Relaxed structures: Pnma GeSe(100) on P42/m La2Pd2O5(111)

4 cells of GeSe(100) on 1 of La2Pd2O5(111), with [021] along [01-1]; the film is strained by +3.3% and −3.1% in the plane and +0.0% along its normal. The learned potential PET-MAD placed the film on the substrate, for up to three pairs of terminations. DFT then relaxed up to 6 Å on each side of the interface, with the rest of the substrate held and the rest of the film rigid, and the same atoms of each slab alone.

The slab of P42/m La2Pd2O5(111) alone (28 La, 70 O and 28 Pd atoms), relaxed in r2SCAN+rVV10:
126
Lattice="8.7221 0 0 -3.6094 7.9402 0 0 0 38.4" pbc="T T F"
O 1.036 7.301 6.83
La 4.372 1.736 7.154
O 3.627 4.172 7.194
La 3.271 6.925 7.217
O 6.591 1.229 7.398
Pd 1.717 3.953 7.72
O 5.731 6.333 7.892
Pd -1.478 5.031 8.118
O -0.136 3.598 8.331
O 2.754 0.499 8.537
Pd 0.49 6.939 8.723
O 2.005 5.585 8.894
Pd -2.757 7.9 9.105
O 4.846 2.428 9.261
La 7.134 1.928 9.562
La 4.449 4.757 9.558
O 4.048 7.443 9.613
O -1.865 4.557 10.07
O 0.906 1.617 10.363
La 0.736 4.249 10.653
O 0.102 6.663 10.732
La 3.347 1.352 10.77
O 3.002 3.665 11.074
Pd -1.807 6.212 11.235
O 5.835 0.732 11.485
Pd 3.677 7.252 11.63
O 5.028 5.764 11.856
O -0.84 2.756 12.115
Pd 0.525 1.267 12.325
O -1.598 7.794 12.473
Pd 5.982 2.303 12.752
O 1.204 4.841 12.882
O 4.061 1.853 13.235
La 0.847 7.15 13.218
La 3.453 4.273 13.316
O 3.302 6.891 13.593
O 6.023 3.954 13.976
O 0.151 1.052 14.334
La -2.851 6.571 14.253
La -0.245 3.694 14.351
O -0.601 6.003 14.688
Pd 6.952 0.601 14.817
O 2.201 3.05 15.097
Pd 3.687 1.637 15.245
O 5.052 0.148 15.455
O 4.273 5.08 15.728
Pd 5.638 3.591 15.938
O 7.124 2.178 16.086
Pd 2.372 4.628 16.365
O -2.406 7.165 16.494
La 0.847 1.534 16.831
O 0.451 4.177 16.848
La -0.156 6.597 16.929
O 3.302 1.274 17.206
O 2.413 6.278 17.589
La 5.871 0.955 17.866
O 5.264 3.376 17.947
La 4.868 6.018 17.964
O 8.121 0.387 18.301
Pd 3.343 2.925 18.43
O -1.408 5.374 18.709
Pd 0.077 3.961 18.857
O 1.442 2.472 19.067
O 0.664 7.404 19.34
Pd 2.029 5.915 19.551
O 3.514 4.502 19.698
Pd -1.237 6.952 19.978
O 6.316 1.549 20.107
La 5.96 3.858 20.444
La -0.156 0.981 20.542
O 5.564 6.501 20.461
O -0.307 3.599 20.819
O 2.413 0.662 21.202
La 2.262 3.279 21.479
La 4.868 0.402 21.577
O 1.655 5.7 21.56
O 4.512 2.711 21.913
Pd -0.266 5.249 22.043
O 3.704 7.698 22.322
Pd 5.19 6.285 22.47
O -2.167 4.796 22.68
O 0.664 1.788 22.953
Pd 2.029 0.299 23.163
O -0.095 6.826 23.311
Pd 7.485 1.335 23.591
O 2.707 3.873 23.72
O 5.564 0.885 24.074
La 2.351 6.182 24.057
La 4.957 3.305 24.155
O 4.805 5.923 24.432
O -1.196 2.986 24.815
La -1.347 5.603 25.092
O 1.655 0.084 25.173
La 1.259 2.726 25.189
O 0.902 5.035 25.526
Pd 4.846 7.573 25.656
O 3.704 2.082 25.935
Pd 5.19 0.669 26.083
O 2.946 7.125 26.297
O 5.801 4.113 26.562
Pd 7.153 2.625 26.784
O -0.11 1.199 26.935
Pd 3.909 3.655 27.192
O -0.89 6.211 27.346
La 2.361 0.588 27.635
O 1.999 3.221 27.691
La 1.379 5.641 27.722
O 4.807 0.321 28.052
O 3.972 5.324 28.36
La 7.309 0.013 28.82
O 6.78 2.435 28.82
La 6.384 5.106 28.83
O -2.738 7.436 29.157
Pd 4.85 1.972 29.317
O 0.085 4.313 29.527
Pd 1.601 2.959 29.706
O 2.939 1.454 29.875
O 2.225 6.28 30.074
Pd 3.574 4.854 30.281
O 5.063 3.539 30.536
Pd 0.393 5.894 30.686
O 7.838 0.693 31.02
La 1.334 0.209 31.248
La -1.206 2.939 31.187
O -1.518 5.676 31.224
O 1.033 2.589 31.593
